Relaxed structures from a DFT study of the Σ3 (55-1)/(117)[1-10] asymmetric tilt grain boundary in rock-salt MgO

They can include metastable forms and reference structures, such as a clean host or a free molecule. Learned potentials proposed many of the starting structures, and made any amorphous part.

One form of the boundary (104 Mg and 104 O atoms), relaxed in r2SCAN:
208
Lattice="5.945 0 0 -1.4863 10.614 0 1.5033 0.9775 31.5788" pbc="T T T"
Mg 0 0 0
Mg 2.973 0 0
O 0 2.084 0.28
O 2.973 2.085 0.279
Mg 0 4.163 0.585
Mg 2.973 4.164 0.587
O 0 6.246 0.891
O 2.973 6.246 0.893
Mg -0.001 8.324 1.182
Mg 2.973 8.325 1.179
O 0 10.395 1.476
O 2.973 10.395 1.465
Mg 1.486 1.872 1.762
Mg 4.459 1.869 1.76
O 1.486 3.967 2.05
O 4.459 3.965 2.057
Mg 1.484 6.036 2.359
Mg 4.461 6.034 2.368
O 1.485 8.113 2.676
O 4.46 8.114 2.675
Mg 1.484 10.21 2.942
Mg 4.46 10.211 2.942
O -0.003 1.657 3.193
O 2.976 1.654 3.191
Mg 0.003 3.723 3.527
Mg 2.971 3.716 3.522
O -0.002 5.863 3.855
O 2.975 5.863 3.852
Mg -0.001 7.93 4.124
Mg 2.972 7.916 4.103
O 2.973 9.945 4.4
O -0.004 9.939 4.458
Mg 1.489 1.47 4.732
Mg 4.459 1.485 4.734
O 1.494 3.528 4.944
O 4.455 3.544 4.974
Mg 1.497 5.501 5.273
Mg 4.444 5.514 5.339
O 1.464 7.8 5.746
O 4.472 7.761 5.732
Mg 1.561 9.908 5.868
Mg 4.378 9.908 5.863
O 2.957 1.226 6.019
O 5.965 1.224 6.02
Mg -0.032 3.287 6.499
Mg 3.015 3.295 6.509
O 0.071 5.322 6.71
O 2.907 5.404 6.735
Mg -0.005 7.2 6.913
Mg 2.974 7.364 6.979
O 2.962 9.702 7.521
O 4.467 2.58 7.833
O 1.497 2.85 7.868
Mg 2.915 1.281 8.01
Mg 6.034 1.3 8.011
Mg 1.506 4.998 8.328
O 0.008 10.316 8.277
O -0.055 7.556 8.789
Mg 1.489 8.873 8.797
Mg 4.459 8.955 8.794
O 3.054 7.463 8.929
Mg 4.436 5.888 9.324
O 0.007 4.548 9.643
Mg 4.469 3.136 9.739
O 2.975 4.518 9.657
Mg 1.496 3.064 9.923
O 2.992 1.532 10.121
O 5.943 1.542 10.119
Mg 0.009 10.788 10.479
Mg 2.98 10.845 10.644
O 1.519 9.334 10.72
O 4.439 9.357 10.734
Mg 2.95 7.785 11.049
Mg 0.044 7.792 11.066
O 4.476 6.441 11.34
O 1.491 6.46 11.489
Mg 0.047 4.98 11.608
Mg 2.94 4.976 11.614
O 1.493 3.465 11.961
O 4.468 3.481 11.951
Mg 2.986 2.074 12.262
Mg 5.948 2.075 12.262
O 1.497 0.581 12.526
O 4.465 0.593 12.576
Mg 1.488 9.732 12.869
Mg 4.473 9.732 12.86
O 0 8.311 13.126
O 2.99 8.311 13.133
Mg 1.496 6.831 13.45
Mg 4.467 6.825 13.423
O 0.002 5.374 13.734
O 2.987 5.373 13.731
Mg 1.494 3.93 14.018
Mg 4.468 3.932 14
O 2.978 2.46 14.319
O 5.956 2.461 14.317
Mg 1.493 1.011 14.61
Mg 4.468 1.014 14.623
O 1.493 10.167 14.905
O 4.469 10.17 14.907
Mg 0.006 8.704 15.208
Mg 2.984 8.705 15.205
O 1.495 7.258 15.492
O 4.468 7.255 15.492
Mg 0.009 5.796 15.789
Mg 2.981 5.796 15.789
O 1.494 4.337 16.087
O 4.467 4.333 16.086
Mg 2.978 2.887 16.374
Mg 5.956 2.887 16.371
O 1.493 1.422 16.672
O 4.469 1.425 16.674
Mg 1.494 10.577 16.956
Mg 4.469 10.58 16.969
O 0.006 9.131 17.261
O 2.984 9.131 17.26
Mg 1.494 7.66 17.578
Mg 4.468 7.661 17.561
O 2.975 6.219 17.847
O 5.96 6.218 17.845
Mg 4.466 4.76 18.129
Mg 1.495 4.766 18.156
O 2.972 3.28 18.446
O 5.962 3.28 18.453
Mg 1.489 1.859 18.718
Mg 4.474 1.86 18.709
O 1.497 10.998 19.002
O 4.465 11.01 19.053
Mg 0.014 9.516 19.316
Mg 2.976 9.517 19.316
O 1.494 8.11 19.628
O 4.469 8.127 19.618
Mg 3.022 6.615 19.965
Mg 5.916 6.611 19.971
O 4.471 5.131 20.089
O 1.486 5.151 20.239
Mg 3.012 3.806 20.53
Mg 5.919 3.8 20.513
O 1.523 2.234 20.845
Mg 2.982 0.746 20.934
O 4.443 2.257 20.859
Mg 5.953 0.803 21.099
O 0.019 10.049 21.46
O 2.97 10.06 21.458
Mg 4.466 8.528 21.656
Mg 1.493 8.456 21.84
O 5.956 7.044 21.936
O 2.987 7.074 21.922
Mg 1.527 5.704 22.255
O 2.908 4.129 22.65
Mg 1.504 2.636 22.784
Mg 4.473 2.718 22.782
O 6.017 4.035 22.79
O 5.954 1.275 23.302
Mg 4.456 6.593 23.251
Mg -0.072 10.292 23.568
Mg 3.047 10.311 23.569
O 4.465 8.741 23.711
O 1.495 9.011 23.746
O 3 1.89 24.058
Mg 2.988 4.228 24.6
Mg 5.967 4.391 24.666
O 3.056 6.188 24.844
O 5.891 6.27 24.868
Mg 2.947 8.296 25.07
Mg 5.994 8.304 25.08
O -0.003 10.367 25.559
O 3.005 10.366 25.56
Mg 1.585 1.684 25.716
Mg 4.401 1.684 25.711
O 1.49 3.83 25.847
O 4.498 3.792 25.833
Mg 1.518 6.078 26.24
Mg 4.465 6.09 26.306
O 1.507 8.047 26.604
O 4.468 8.064 26.634
Mg 1.503 10.106 26.844
Mg 4.473 10.122 26.847
O 5.966 1.652 27.121
O 2.989 1.646 27.179
Mg 2.99 3.675 27.475
Mg 5.963 3.661 27.455
O 2.987 5.728 27.727
O 5.964 5.729 27.724
Mg 2.991 7.875 28.057
Mg 5.959 7.869 28.052
O 2.986 9.938 28.388
O 5.965 9.935 28.385
Mg 1.502 1.38 28.637
Mg 4.478 1.381 28.636
O 1.503 3.477 28.904
O 4.477 3.478 28.903
Mg 1.501 5.557 29.211
Mg 4.478 5.556 29.22
O 1.503 7.626 29.521
O 4.476 7.624 29.529
Mg 1.503 9.723 29.819
Mg 4.476 9.72 29.817
O 2.99 1.197 30.113
O 5.962 1.197 30.103
Mg 2.989 3.266 30.4
Mg 5.963 3.268 30.397
O 2.989 5.345 30.686
O 5.963 5.346 30.688
Mg 2.989 7.427 30.992
Mg 5.962 7.428 30.994
O 2.989 9.507 31.299
O 5.962 9.507 31.299

One form of the boundary (51 Mg and 51 O atoms), relaxed in r2SCAN:
102
Lattice="2.9725 0 0 1.4863 10.614 0 -1.4863 -3.1391 31.1014" pbc="T T T"
Mg 2.229 5.307 0
O 2.229 7.38 0.295
Mg 2.229 9.469 0.578
O 0.743 0.939 0.88
Mg 0.743 3.02 1.188
O 0.743 5.106 1.479
Mg 3.716 7.176 1.758
O 3.716 9.245 2.048
Mg 2.229 0.73 2.362
O 2.229 2.823 2.652
Mg 2.229 4.884 2.956
O 2.229 6.97 3.266
Mg 2.229 9.079 3.499
O 0.743 0.501 3.789
Mg 0.743 2.557 4.143
O 0.743 4.74 4.441
Mg 3.716 6.771 4.685
O 3.716 8.783 4.982
Mg 2.229 0.366 5.37
O 2.229 2.366 5.553
Mg 2.229 4.301 5.906
Mg 2.229 8.765 6.33
O 2.229 6.76 6.459
O 0.743 0.017 6.632
O 0.743 4.229 7.226
Mg 0.743 2.208 7.261
Mg 0.743 6.062 7.56
O 2.229 1.501 8.474
Mg 0.743 0.056 8.64
O 3.716 9.088 8.935
O 0.743 6.318 9.502
Mg 2.229 7.84 9.482
Mg 2.229 4.747 9.982
O 0.743 3.468 10.346
Mg 2.229 1.998 10.382
O 0.743 0.458 10.797
Mg 2.229 -0.9 11.128
O 2.229 8.189 11.425
Mg 0.743 6.736 11.777
O 2.229 5.335 12.007
Mg 0.743 3.808 12.322
O 2.229 2.372 12.623
Mg 0.743 0.945 12.858
O 2.229 -0.539 13.183
Mg 2.229 8.638 13.502
O 0.743 7.177 13.789
Mg 2.229 5.711 14.093
O 0.743 4.263 14.373
Mg 2.229 2.792 14.662
O 0.743 1.338 14.963
Mg 2.229 -0.108 15.243
O 0.743 -1.57 15.551
Mg 0.743 7.583 15.859
O 2.229 6.137 16.138
Mg 0.743 4.683 16.44
O 2.229 3.212 16.728
Mg 0.743 1.764 17.008
O 2.229 0.298 17.312
Mg 0.743 -1.163 17.599
O 0.743 8.014 17.918
Mg 2.229 6.53 18.243
O 0.743 5.103 18.479
Mg 2.229 3.667 18.779
O 0.743 2.14 19.094
Mg 2.229 0.739 19.324
O 0.743 -0.714 19.676
Mg 0.743 8.375 19.973
O 2.229 7.016 20.304
Mg 0.743 5.477 20.72
O 2.229 4.007 20.755
Mg 0.743 2.728 21.12
Mg 0.743 -0.365 21.619
O 2.229 1.157 21.599
O -0.743 -1.613 22.167
Mg 2.229 7.419 22.461
O 0.743 5.974 22.628
Mg 2.229 1.413 23.542
Mg 2.229 5.267 23.84
O 2.229 3.246 23.875
O 2.229 7.458 24.469
O 0.743 0.715 24.643
Mg 0.743 -1.29 24.771
Mg 0.743 3.174 25.195
O 0.743 5.109 25.548
Mg 0.743 7.109 25.731
O -0.743 -1.308 26.12
Mg -0.743 0.704 26.416
O 2.229 2.734 26.661
Mg 2.229 4.918 26.959
O 2.229 6.974 27.313
Mg 0.743 -1.604 27.602
O 0.743 0.504 27.835
Mg 0.743 2.591 28.146
O 0.743 4.652 28.449
Mg 0.743 6.745 28.739
O -0.743 -1.77 29.053
Mg -0.743 0.299 29.343
O 2.229 2.369 29.623
Mg 2.229 4.455 29.914
O 2.229 6.535 30.222
Mg 0.743 -1.994 30.523
O 0.743 0.095 30.806

One form of the boundary (55 Mg and 55 O atoms), relaxed in r2SCAN:
110
Lattice="2.9725 0 0 1.4863 10.614 0 -1.4863 -0.5852 33.5976" pbc="T T T"
O 1.486 0 0
Mg 1.486 2.088 0.276
O 1.486 4.163 0.58
Mg 1.486 6.242 0.892
O 1.486 8.324 1.195
Mg 1.486 10.4 1.469
O 2.973 1.868 1.745
Mg 2.973 3.963 2.063
O 2.973 6.046 2.367
Mg 2.973 8.109 2.673
O 2.973 10.193 2.948
Mg 1.486 1.684 3.185
O 1.486 3.74 3.504
Mg 1.486 5.806 3.852
O 1.486 7.928 4.172
Mg 1.486 9.983 4.409
O 2.973 1.428 4.665
Mg 2.973 3.569 5.052
O 2.973 5.609 5.299
Mg 2.973 7.603 5.647
Mg 1.486 1.347 5.992
O 2.973 9.915 5.951
O 1.486 3.234 6.354
Mg 1.486 5.356 6.871
O 1.486 7.431 7.09
Mg 1.486 9.391 7.366
O 2.973 4.803 8.193
Mg 1.486 3.325 8.386
O 0 1.732 8.674
O 2.973 9.426 8.662
Mg 2.973 7.404 8.822
Mg 1.486 0.597 9.233
O 1.486 6.64 9.954
Mg 2.973 5.183 10.203
O 1.486 3.663 10.527
Mg 0 2.329 10.943
O 1.486 0.79 11.171
Mg 1.486 9.912 11.631
Mg 1.486 7.128 11.925
O 2.973 8.592 11.882
O 2.973 5.613 12.312
Mg 1.486 4.212 12.642
O 0 2.709 12.941
Mg 1.486 1.266 13.305
O 0 -0.165 13.593
Mg 2.973 8.927 13.891
O 1.486 7.496 14.165
Mg 2.973 6.064 14.398
O 1.486 4.595 14.707
Mg 0 3.159 15.027
O 1.486 1.699 15.326
Mg 0 0.23 15.634
O 2.973 9.381 15.926
Mg 1.486 7.906 16.214
O 2.973 6.459 16.512
Mg 1.486 5.014 16.799
O 0 3.57 17.086
Mg 1.486 2.123 17.383
O 0 0.648 17.672
Mg 2.973 9.799 17.964
O 1.486 8.33 18.272
Mg 2.973 6.87 18.57
O 1.486 5.434 18.89
Mg 0 3.965 19.2
O 1.486 2.533 19.433
Mg 0 1.102 19.706
O 2.973 10.193 20.004
Mg 1.486 8.763 20.293
O 2.973 7.32 20.657
Mg 1.486 5.816 20.955
O 0 4.416 21.286
O 0 1.437 21.716
Mg 1.486 2.901 21.673
Mg 1.486 0.117 21.966
O 1.486 9.239 22.427
Mg 2.973 7.7 22.655
O 1.486 6.366 23.071
Mg 0 4.846 23.394
O 1.486 3.389 23.644
Mg 1.486 9.432 24.365
Mg 0 2.625 24.775
O 0 0.603 24.936
O 2.973 8.297 24.924
Mg 1.486 6.704 25.212
O 0 5.226 25.405
Mg 1.486 0.638 26.232
O 1.486 2.598 26.508
Mg 1.486 4.672 26.727
O 1.486 6.795 27.243
O 0 0.114 27.646
Mg 1.486 8.682 27.605
Mg 0 2.426 27.951
O 0 4.42 28.299
Mg 0 6.459 28.546
O 0 8.601 28.933
Mg 1.486 0.045 29.189
O 1.486 2.101 29.426
Mg 1.486 4.223 29.746
O 1.486 6.289 30.094
Mg 1.486 8.345 30.412
O 0 -0.164 30.65
Mg 0 1.919 30.925
O 0 3.983 31.23
Mg 0 6.066 31.535
O 0 8.161 31.853
Mg 1.486 -0.371 32.129
O 1.486 1.705 32.402
Mg 1.486 3.787 32.706
O 1.486 5.865 33.018
Mg 1.486 7.941 33.322

One form of the boundary (50 Mg and 50 O atoms), relaxed in r2SCAN:
100
Lattice="2.9725 0 0 1.4863 10.614 0 0 -3.7182 30.5445" pbc="T T T"
O 0.743 5.307 0
Mg 3.716 7.386 0.279
O 3.716 9.465 0.592
Mg 2.229 0.943 0.881
O 2.229 3.02 1.176
Mg 2.229 5.091 1.475
O 2.229 7.183 1.777
Mg 2.229 9.266 2.053
O 0.743 0.715 2.34
Mg 0.743 2.808 2.689
O 0.743 4.924 2.938
Mg 3.716 6.966 3.205
O 3.716 9.017 3.542
Mg 2.229 0.576 3.806
O 2.229 2.588 4.102
Mg 2.229 4.584 4.44
O 2.229 6.844 4.813
Mg 2.229 8.857 4.964
O 0.743 0.204 5.234
O 0.743 4.527 5.783
Mg 0.743 2.557 5.863
Mg 3.716 6.385 6.045
Mg 2.229 0.15 6.537
O 3.716 8.763 6.705
O 2.229 1.954 6.981
Mg 2.229 7.96 7.892
O 3.716 6.476 8.061
Mg 2.229 4.898 8.432
Mg 2.229 2.177 8.899
O 0.743 3.656 8.905
O 0.743 0.657 9.387
Mg 2.229 -0.629 9.786
O 2.229 8.458 9.818
Mg 3.716 6.925 10.23
O 2.229 5.561 10.54
Mg 3.716 4.033 10.846
O 2.229 2.594 11.199
Mg 0.743 1.2 11.435
O 2.229 -0.325 11.764
Mg 2.229 8.857 12.062
O 3.716 7.421 12.282
Mg 2.229 5.936 12.598
O 3.716 4.498 12.915
Mg 2.229 3.028 13.214
O 0.743 1.563 13.529
Mg 2.229 0.125 13.811
O 0.743 -1.345 14.099
Mg 3.716 7.817 14.388
O 2.229 6.372 14.661
Mg 3.716 4.905 14.967
O 2.229 3.448 15.272
Mg 0.743 1.991 15.578
O 2.229 0.523 15.883
Mg 0.743 -0.921 16.157
O 3.716 8.24 16.445
Mg 2.229 6.77 16.733
O 3.716 5.333 17.015
Mg 2.229 3.868 17.33
O 0.743 2.397 17.63
Mg 2.229 0.96 17.946
O 0.743 -0.525 18.262
Mg 2.229 -1.961 18.483
O 2.229 7.221 18.78
Mg 3.716 5.695 19.11
O 2.229 4.301 19.346
Mg 0.743 2.863 19.699
O 2.229 1.335 20.004
Mg 0.743 -0.029 20.315
O 2.229 -1.562 20.727
Mg 2.229 7.525 20.758
O 3.716 6.239 21.158
O 3.716 3.239 21.64
Mg 2.229 4.718 21.646
Mg 2.229 1.998 22.113
O 0.743 0.419 22.484
Mg 2.229 -1.064 22.653
O 2.229 4.941 23.563
O 0.743 -1.867 23.84
Mg 2.229 6.746 24.008
Mg 0.743 0.51 24.5
Mg 3.716 4.338 24.681
O 3.716 2.368 24.762
O 3.716 6.692 25.311
Mg 2.229 -1.961 25.581
O 2.229 0.052 25.731
Mg 2.229 2.311 26.104
O 2.229 4.308 26.443
Mg 2.229 6.32 26.739
O 0.743 -2.122 27.003
Mg 0.743 -0.07 27.34
O 3.716 1.971 27.606
Mg 3.716 4.088 27.856
O 3.716 6.181 28.205
Mg 2.229 -2.37 28.491
O 2.229 -0.287 28.767
Mg 2.229 1.805 29.069
O 2.229 3.876 29.368
Mg 2.229 5.953 29.663
O 0.743 -2.569 29.952
Mg 0.743 -0.49 30.265
